Relaxed structures: amorphous W51B40Co9

A learned potential made each cell by melting and quenching, and DFT then relaxed it at 0 K.

A cell of the glass, with its volume free (B39Co9W50), relaxed in r2SCAN:
98
Lattice="10.4043 0 0 0 10.4043 0 0 0 10.4043" pbc="T T T"
W 4.521 10.257 0.114
Co 6.679 1.589 0.291
B 9.814 4.852 0.335
B 6.64 6.855 0.296
B 3.208 2.57 0.387
W 1.755 4.453 0.47
B 2.241 6.971 0.534
W 1.026 9.164 0.604
Co 4.704 3.97 0.754
W 8.868 7.125 0.773
W 7.078 9.279 0.765
B 2.453 0.572 0.898
W 4.416 7.879 1.239
B 0.439 0.952 1.266
W 7.404 4.474 1.296
B 5.403 5.741 1.264
B 8.073 2.137 1.562
W 10.13 3.057 1.87
Co 2.002 2.167 1.974
W 4.473 1.715 2.142
B 9.99 8.406 2.106
B 6.423 2.654 2.165
W 0.66 6.3 2.173
B 2.368 7.857 2.22
W 3.337 5.691 2.252
B 8.329 8.512 2.425
B 5.446 9.645 2.352
W 9.262 0.142 2.513
B 8.855 5.763 2.507
W 6.742 6.985 2.6
Co 6.805 0.728 2.689
W 3.188 9.901 2.791
B 1.591 4.117 2.85
B 1.059 0.725 3.066
B 3.149 3.195 3.327
Co 0.884 9.131 3.284
W 5.369 4.323 3.379
B 7.709 5.034 3.521
W 8.095 2.657 3.75
B 5.254 0.254 3.856
B 5.906 2.182 3.917
Co 4.942 8.302 4.044
W 10 4.612 4.06
W 9.514 7.523 4.195
Co 1.175 2.384 4.27
B 4.315 6.333 4.303
W 7.366 9.146 4.275
W 2.265 7.536 4.623
B 10.083 9.825 4.795
B 8.854 0.763 4.881
W 2.582 4.75 4.872
W 3.958 1.937 5.127
W 6.678 6.393 5.119
B 8.068 4.556 5.161
B 4.555 9.98 5.238
B 0.67 6.158 5.31
W 2.013 10.327 5.26
B 4.848 5.13 5.486
W 6.683 0.93 5.7
B 0.142 0.908 5.795
W 6.316 3.532 5.987
B 0.552 4.445 6.04
W 9.296 2.79 6.096
B 8.289 7.938 6.142
W 4.087 7.035 6.523
W 9.188 5.896 6.638
W 6.215 8.643 6.595
W 0.203 8.133 6.748
B 2.386 8.62 6.688
W 1.593 2.593 6.816
W 8.819 10.252 7.089
W 3.92 4.059 7.156
B 5.346 1.92 7.27
W 1.724 5.848 7.307
B 7.989 4.209 7.361
W 4.025 10.077 7.372
W 6.146 5.73 7.636
W 1.145 0.014 7.891
B 9.958 1.705 8.189
W 7.68 2.237 8.211
W 10.261 4.028 8.362
W 8.173 7.973 8.54
W 6.458 0.013 8.626
W 3.552 1.877 8.585
B 2.202 3.911 8.666
Co 5.701 3.408 8.904
W 2.615 8.189 8.886
B 10.226 8.881 8.924
W 5.358 7.938 9.037
W 8.097 5.342 9.276
W 3.624 5.694 9.412
W 0.411 6.59 9.473
B 2.558 0.032 9.568
W 1.167 1.961 9.811
W 9.175 0.273 9.897
B 5.882 5.307 9.935
Co 8.903 2.947 10.199
B 4.821 2.147 10.301

A cell of the glass, with its volume free (B41Co9W52), relaxed in r2SCAN:
102
Lattice="10.5403 0 0 0 10.5403 0 0 0 10.5403" pbc="T T T"
W 3.85 1.805 0.012
B 6.155 3.305 0.039
W 10.531 2.826 0.109
B 6.817 9.129 0.323
B 9.127 4.969 0.41
W 2.953 9.669 0.52
B 1.749 1.256 0.73
B 6.912 1.919 0.844
W 6.558 5.451 0.922
W 0.414 8.616 1.056
B 8.782 1.829 1.151
B 7.258 7.656 1.191
W 8.716 10.007 1.211
W 3.652 5.258 1.427
W 0.609 5.429 1.397
W 4.963 7.857 1.423
W 5.551 0.127 1.569
W 5.202 2.963 2.088
W 1.986 3.106 2.059
W 8.379 3.822 2.196
W 0.137 0.962 2.363
W 8.878 6.539 2.563
W 3.006 0.759 2.704
B 6.682 7.016 2.699
W 2.418 7.448 2.755
B 1.596 9.607 2.77
W 7.555 1.436 3.005
W 7.254 9.166 3.199
B 4.634 9.364 3.202
B 0.422 6.482 3.43
B 6.663 3.515 3.603
Co 10.279 4.391 3.624
W 5.326 5.598 3.626
B 4.394 7.736 3.725
B 9.498 2.564 3.814
W 2.257 4.975 3.834
B 3.498 2.761 3.923
W 10.382 8.71 3.869
B 1.242 0.115 4.254
W 5.125 0.785 4.296
B 7.345 7.093 4.419
B 5.176 3.196 4.527
Co 7.524 4.859 4.741
W 1.293 2.337 4.807
W 9.36 0.601 4.864
W 2.812 9.047 4.868
B 7.184 0.127 4.955
B 3.826 4.201 5.06
Co 1.348 6.908 5.198
W 9.387 6.255 5.269
W 5.685 8.813 5.303
B 0.617 4.738 5.391
B 2.465 0.541 5.608
W 7.131 2.454 5.561
W 3.821 6.585 5.645
Co 9.626 3.207 5.765
W 8.343 8.907 5.996
B 10.523 8.04 6.126
Co 0.748 10.014 6.208
B 4.026 10.421 6.171
W 3.788 2.187 6.326
W 5.431 4.463 6.502
B 10.437 1.412 6.574
W 6.691 6.656 6.668
W 2.354 4.696 6.797
B 10.369 4.885 6.9
W 6.198 0.452 7.037
B 9.56 0.025 7.153
W 8.157 4.439 7.385
W 4.357 8.481 7.504
W 1.715 7.774 7.626
B 6.597 8.824 7.608
B 10.169 9.038 7.6
B 6.506 2.825 7.704
W 0.768 2.853 7.842
W 8.655 1.878 7.923
W 9.227 7.013 7.861
W 2.617 0.044 8.18
B 4.553 1.317 8.383
B 2.946 2.311 8.408
Co 4.604 3.313 8.549
B 2.037 5.866 8.628
W 4.202 5.979 8.609
W 8.27 9.699 8.843
Co 6.333 4.774 8.998
W 0.031 5.172 9.134
B 10.436 8.469 9.266
Co 6.371 1.74 9.371
W 6.536 7.402 9.375
B 8.152 5.482 9.457
B 1.56 8.973 9.508
W 5.169 9.96 9.493
B 1.791 1.819 9.583
W 0.222 0.242 9.742
B 4.246 7.916 9.775
W 2.422 4.083 9.889
B 8.538 1.211 10.055
Co 8.116 3.404 10.058
B 4.719 4.226 10.406
W 2.296 7.004 10.434
B 7.054 0.251 10.46
W 9.09 7.2 10.525

A cell of the glass, with its volume free (B39Co9W50), relaxed in r2SCAN:
98
Lattice="10.439 0 0 0 10.439 0 0 0 10.439" pbc="T T T"
B 1.631 7.05 0.099
B 6.262 1.109 0.34
W 5.025 3.022 0.301
W 10.34 0.991 0.492
W 7.522 8.283 0.789
B 6.111 9.971 0.997
B 9.045 4.233 1.142
W 0.736 3.427 1.214
Co 4.898 8.437 1.336
W 3.946 0.429 1.439
B 3.963 6.572 1.362
B 0.469 7.296 1.378
B 1.627 0.246 1.593
W 8.089 0.435 1.632
B 9.013 2.551 1.71
B 3.04 3.291 1.671
W 2.329 8.464 1.678
Co 10.046 9.079 1.818
B 6.002 1.689 1.955
W 6.992 3.888 2.041
W 1.882 5.629 2.115
W 9.011 6.338 2.099
Co 4.383 4.702 2.232
W 6.275 6.43 2.346
B 3.889 9.251 3.058
W 10.403 1.305 3.177
W 6.065 10.055 3.209
W 9.629 3.99 3.457
W 4.689 2.391 3.597
W 3.76 7.1 3.579
B 7.71 5.363 3.713
W 0.473 7.408 3.702
W 7.46 1.931 3.814
W 2.137 3.537 3.781
W 1.743 9.852 3.806
B 4.033 0.272 3.94
B 5.864 7.832 3.889
W 9.011 9.553 4.181
B 2.104 5.82 4.325
B 9.278 6 4.433
W 5.578 5.087 4.798
Co 7.496 7.02 4.897
B 6.698 8.853 4.905
B 7.235 0.019 5.01
B 9.22 2.246 5.041
B 0.437 2.69 5.02
B 3.584 9.273 5.044
B 3.51 5.755 5.443
B 0.409 9.025 5.433
W 2.76 1.185 5.52
W 8.112 4.486 5.738
Co 0.093 0.675 5.766
Co 5.998 2.775 5.762
W 0.699 4.997 5.801
W 2.118 7.584 5.829
W 5.286 0.177 5.941
W 5.038 7.683 5.971
W 9.657 7.301 6.262
Co 7.891 1.122 6.436
B 1.501 2.882 6.381
W 3.619 3.559 6.426
B 9.559 9.526 6.508
W 7.468 8.95 6.996
W 9.777 2.789 7.165
B 7.457 2.88 7.154
B 0.719 9.027 7.402
B 6.172 1.662 7.453
W 6.972 6.251 7.486
W 3.285 9.331 7.466
W 3.919 5.926 7.661
Co 9.586 5.397 7.864
W 1.658 1.08 7.969
B 8.062 4.158 8.118
Co 4.266 1.477 8.187
W 1.409 6.828 8.239
B 5.348 7.75 8.209
W 9.508 0.31 8.342
W 5.803 3.843 8.305
B 7.339 0.568 8.419
W 1.437 4.034 8.382
B 3.608 3.394 8.728
W 9.377 7.795 8.886
B 7.029 7.822 9.083
B 6.13 1.614 9.18
B 9.628 3.927 9.159
B 7.833 9.452 9.241
B 0.04 2.373 9.263
W 5.542 9.747 9.369
B 3.332 0.046 9.46
W 3.469 7.974 9.747
W 1.206 9.39 9.805
W 8.15 2.504 9.961
W 7.85 5.448 10.014
W 5.474 6.404 10.078
W 2.432 1.955 10.295
W 3.046 5.023 10.266
W 0.056 5.646 10.322
B 9.264 9.549 10.368

A cell of the glass, with its volume free (B41Co9W52), relaxed in r2SCAN:
102
Lattice="10.5617 0 0 0 10.5617 0 0 0 10.5617" pbc="T T T"
W 4.413 6.727 0.298
B 7.957 8.744 0.27
W 2.87 0.212 0.421
W 2.046 3.221 0.507
W 4.841 2.132 0.743
B 7.009 2.655 0.729
B 10.358 3.16 0.766
B 2.728 5.341 0.753
W 1.101 8.33 0.859
W 8.6 4.716 0.972
B 3.322 8.586 1.045
W 7.063 10.526 1.391
W 0.605 0.861 1.515
W 6.028 4.524 1.527
W 0.632 5.471 1.618
W 7.068 7.23 1.7
B 9.094 0.5 1.825
B 4.742 0.207 1.915
B 4.929 6.303 2.297
W 8.523 2.586 2.418
W 9.326 8.941 2.393
B 9.138 6.51 2.477
W 5.012 8.599 2.6
W 3.437 4.425 2.684
W 2.794 6.963 2.758
W 3.218 1.729 2.904
W 0.656 3.099 2.892
B 5.165 3.039 2.975
B 7.565 5.387 3.025
W 2.163 9.584 2.978
B 7.183 9.156 3.285
W 6.044 1.132 3.646
B 4.217 10.39 3.596
B 1.42 5.139 3.722
Co 9.828 0.991 3.806
Co 9.36 4.877 3.82
B 1.31 1.024 3.862
Co 5.574 5.859 4.041
W 0.283 7.166 3.993
Co 6.931 3.645 4.054
B 8.097 1.806 4.512
B 9.693 2.963 4.502
W 7.775 7.291 4.458
B 4.179 7.599 4.572
B 2.332 8.009 4.839
W 0.465 9.764 4.989
W 4.557 3.404 5.141
W 5.61 9.425 5.118
W 1.599 3.045 5.197
W 8.199 10.139 5.195
B 0.692 5.354 5.324
W 2.953 5.682 5.315
W 3.139 0.5 5.385
B 8.501 3.81 5.528
B 5.692 7.174 5.72
B 9.461 8.181 5.819
W 6.604 5.095 6.284
W 9.297 5.938 6.314
W 9.589 1.886 6.415
W 6.899 2.214 6.408
W 3.711 8.288 6.671
B 1.804 9.616 6.707
W 1.028 7.427 6.79
Co 1.192 0.98 6.853
B 4.802 10.313 6.935
B 4.365 4.771 7.002
W 7.444 8.172 7.081
B 6.475 10.509 7.102
Co 1.097 4.856 7.186
B 8.115 0.227 7.274
W 3.113 2.751 7.328
B 8.412 3.888 7.323
B 0.859 2.919 7.494
B 5.284 3.39 7.479
W 10.088 9.633 7.537
Co 3.067 6.075 7.775
W 5.344 6.591 8.041
W 3.081 0.062 8.238
B 8.499 2.412 8.291
B 10.292 6.287 8.349
W 5.278 1.375 8.52
B 9.141 0.792 8.55
W 8.064 5.928 8.603
B 1.812 3.753 8.813
B 8.474 8.323 9.026
W 10.043 4.037 9.122
B 0.479 8.076 9.064
Co 7.39 10.185 9.123
W 6.883 3.62 9.204
W 0.863 1.521 9.297
W 2.854 8.251 9.311
W 4.119 4.237 9.472
B 3.291 1.992 9.573
W 1.533 5.965 9.594
B 1.255 9.781 9.554
Co 6.677 7.689 9.78
B 6.175 5.642 10.04
B 6.584 1.3 10.201
W 9.724 9.865 10.27
W 8.788 1.793 10.43
W 5.128 9.511 10.378
W 9.472 7.003 10.56

A cell of the glass, with its volume free (B39Co9W50), relaxed in r2SCAN:
98
Lattice="10.4451 0 0 0 10.4451 0 0 0 10.4451" pbc="T T T"
W 9.355 0.847 0.095
B 2.159 6.081 0.089
B 9.71 3.084 0.19
W 6.92 6.807 0.239
W 3.562 1.476 0.339
Co 2.883 4.195 0.286
B 0.538 8.958 0.289
Co 1.09 2.501 0.5
B 4.427 9.886 0.48
W 2.833 8.33 0.591
B 7.699 9.95 0.631
Co 6.896 1.922 0.738
W 5.666 4.198 0.692
W 9.02 5.061 0.945
Co 0.705 6.897 1.059
B 4.837 7.015 1.078
B 1.272 4.993 1.351
W 1.172 0.308 1.641
B 3.947 3.259 1.725
W 9.238 8.483 1.652
W 5.99 8.955 1.786
W 3.178 6.025 2.213
B 7.745 7.074 2.213
W 9.679 2.269 2.35
W 7.767 0.532 2.6
W 3.653 10.188 2.64
W 1.986 3.319 2.678
W 5.317 1.701 2.809
W 5.918 6.207 2.876
B 9.503 4.341 3.027
W 7.417 3.546 3.066
W 1.63 8.366 3.08
W 0.666 5.872 3.488
B 0.839 1.515 3.71
W 4.548 4.024 3.785
W 9.917 10.05 3.792
B 6.009 10.151 3.766
B 1.684 0.016 3.961
W 8.536 6.009 4.038
B 9.926 7.833 3.98
W 7.616 8.554 4.059
W 4.771 8.267 4.24
B 6.564 4.914 4.534
B 2.708 7.096 4.545
B 4.226 6.153 4.589
B 4.717 0.389 4.672
W 2.822 1.865 4.733
W 0.108 3.376 4.825
B 5.106 2.047 5.103
B 6.379 3.226 5.099
W 8.333 1.829 5.154
W 2.392 4.923 5.315
W 2.967 9.525 5.507
B 8.568 10.153 5.583
B 10.38 5.471 5.771
W 6.276 6.724 5.846
W 0.877 7.595 5.906
W 0.566 0.357 6.03
B 4.575 5.269 6.09
W 7.942 4.527 6.169
W 6.416 10 6.159
Co 4.405 3.384 6.351
W 8.801 8.17 6.479
B 4.867 8.56 6.558
Co 4.279 0.997 6.671
B 10.21 2.238 6.752
W 3.481 7.014 6.968
W 1.956 2.808 7.07
B 2.439 0.454 7.226
W 6.453 2.301 7.168
B 8.663 2.698 7.218
Co 10.078 4.206 7.323
B 0.617 5.927 7.386
B 1.812 9.159 7.385
B 3.477 4.764 7.46
B 0.045 9.175 7.629
W 8.825 0.509 7.698
W 5.868 5.031 8.079
W 6.281 7.975 8.183
W 8.522 6.104 8.367
B 3.086 1.401 8.519
B 4.795 1.353 8.606
W 3.878 9.59 8.575
Co 0.025 2.388 8.784
Co 4.013 3.294 8.777
W 1.212 7.54 8.899
W 1.222 0.083 9.224
W 6.654 0.336 9.178
B 2.102 2.702 9.333
W 8.038 3.1 9.256
W 8.979 8.804 9.314
B 5.801 2.515 9.488
W 0.522 4.862 9.532
W 4.059 6.349 9.508
B 7.356 4.974 9.827
B 6.81 8.862 10.105
B 9.693 6.904 10.18
B 5.056 8.306 10.203

A cell of the glass, with its volume free (B41Co9W52), relaxed in r2SCAN:
102
Lattice="10.5454 0 0 0 10.5454 0 0 0 10.5454" pbc="T T T"
W 4.79 8.643 0.013
B 2.682 7.458 0.065
Co 2.391 4.008 0.178
W 7.492 9.234 0.203
B 9.194 6.35 0.347
B 9.149 0.278 0.455
W 6.72 6.56 0.477
B 8.627 2.018 0.628
B 10.171 4.97 0.623
B 9.887 3.239 0.796
B 3.687 2.347 0.871
B 6.814 2.521 0.924
B 2.191 5.797 0.981
B 5.025 5.425 1.189
Co 7.31 0.756 1.439
B 8.719 7.693 1.441
B 2.865 8.641 1.391
B 5.522 10.278 1.478
B 2.14 2.478 1.588
W 0.447 7.078 1.648
Co 1.02 9.544 1.562
W 3.167 0.33 1.742
W 0.221 1.398 1.699
Co 3.722 6.849 1.837
Co 6.362 4.186 1.933
W 0.675 4.103 2.374
W 3.68 4.167 2.389
W 8.664 5.58 2.483
W 9.238 9.737 2.555
W 5.271 1.807 2.687
W 8.41 2.856 2.655
B 2.095 5.954 2.738
B 6.822 9.926 2.703
Co 7.346 8.023 2.851
W 4.802 8.858 3.084
B 9.41 7.579 3.236
W 5.826 6.159 3.267
B 7.659 0.845 3.415
B 0.802 10.418 3.427
W 2.157 8.523 3.587
B 5.475 3.757 3.819
W 2.147 2.035 3.879
B 7.226 4.432 3.853
B 2.165 4.395 4.05
B 3.53 10.486 4.085
W 0.485 6.076 4.326
W 9.816 1.322 4.384
W 3.375 6.246 4.483
B 0.646 3.514 4.65
B 6.269 8.107 4.676
W 6.857 2.304 4.933
W 8.222 6.836 4.997
W 10.211 8.842 4.973
W 7.474 9.879 5.075
W 9.049 4.102 5.242
Co 4.32 1.28 5.328
B 5.191 6.991 5.321
W 1.794 10.536 5.625
W 5.945 4.815 5.746
W 3.548 3.588 5.786
W 4.39 9.202 5.986
B 5.987 0.596 6.141
B 9.793 0.053 6.186
B 1.961 5.581 6.206
B 0.608 4.439 6.265
W 1.821 7.834 6.437
W 0.616 2.232 6.575
B 7.97 5.552 6.841
W 10.212 6.436 6.795
B 7.567 3.652 6.891
W 6.519 7.504 6.962
W 8.36 1.418 7.124
W 4.011 6.186 7.075
W 5.717 2.415 7.542
W 8.722 9.017 7.493
B 2.609 9.555 7.619
W 3.321 1.115 7.752
W 2.099 4.118 8.006
B 4.401 4.157 8.016
W 9.586 4.179 7.981
W 0.487 10.338 8.036
W 6.305 10.164 8.068
B 0.145 7.985 8.331
W 6.433 5.061 8.454
B 4.151 9.705 8.531
B 7.688 3.095 8.559
Co 3.313 7.882 8.571
B 5.282 7.134 8.813
W 8.584 6.727 8.864
B 6.69 8.09 9.1
W 9.858 2.003 9.362
W 0.877 6.159 9.619
Co 7.227 1.584 9.665
W 1.909 1.81 9.842
B 0.544 3.88 9.793
W 3.916 5.759 9.827
W 2.263 9.632 9.93
W 4.781 0.799 10.09
B 0.331 0.192 10.333
W 9.967 8.732 10.294
W 5.131 3.489 10.352
W 8.066 4.233 10.524
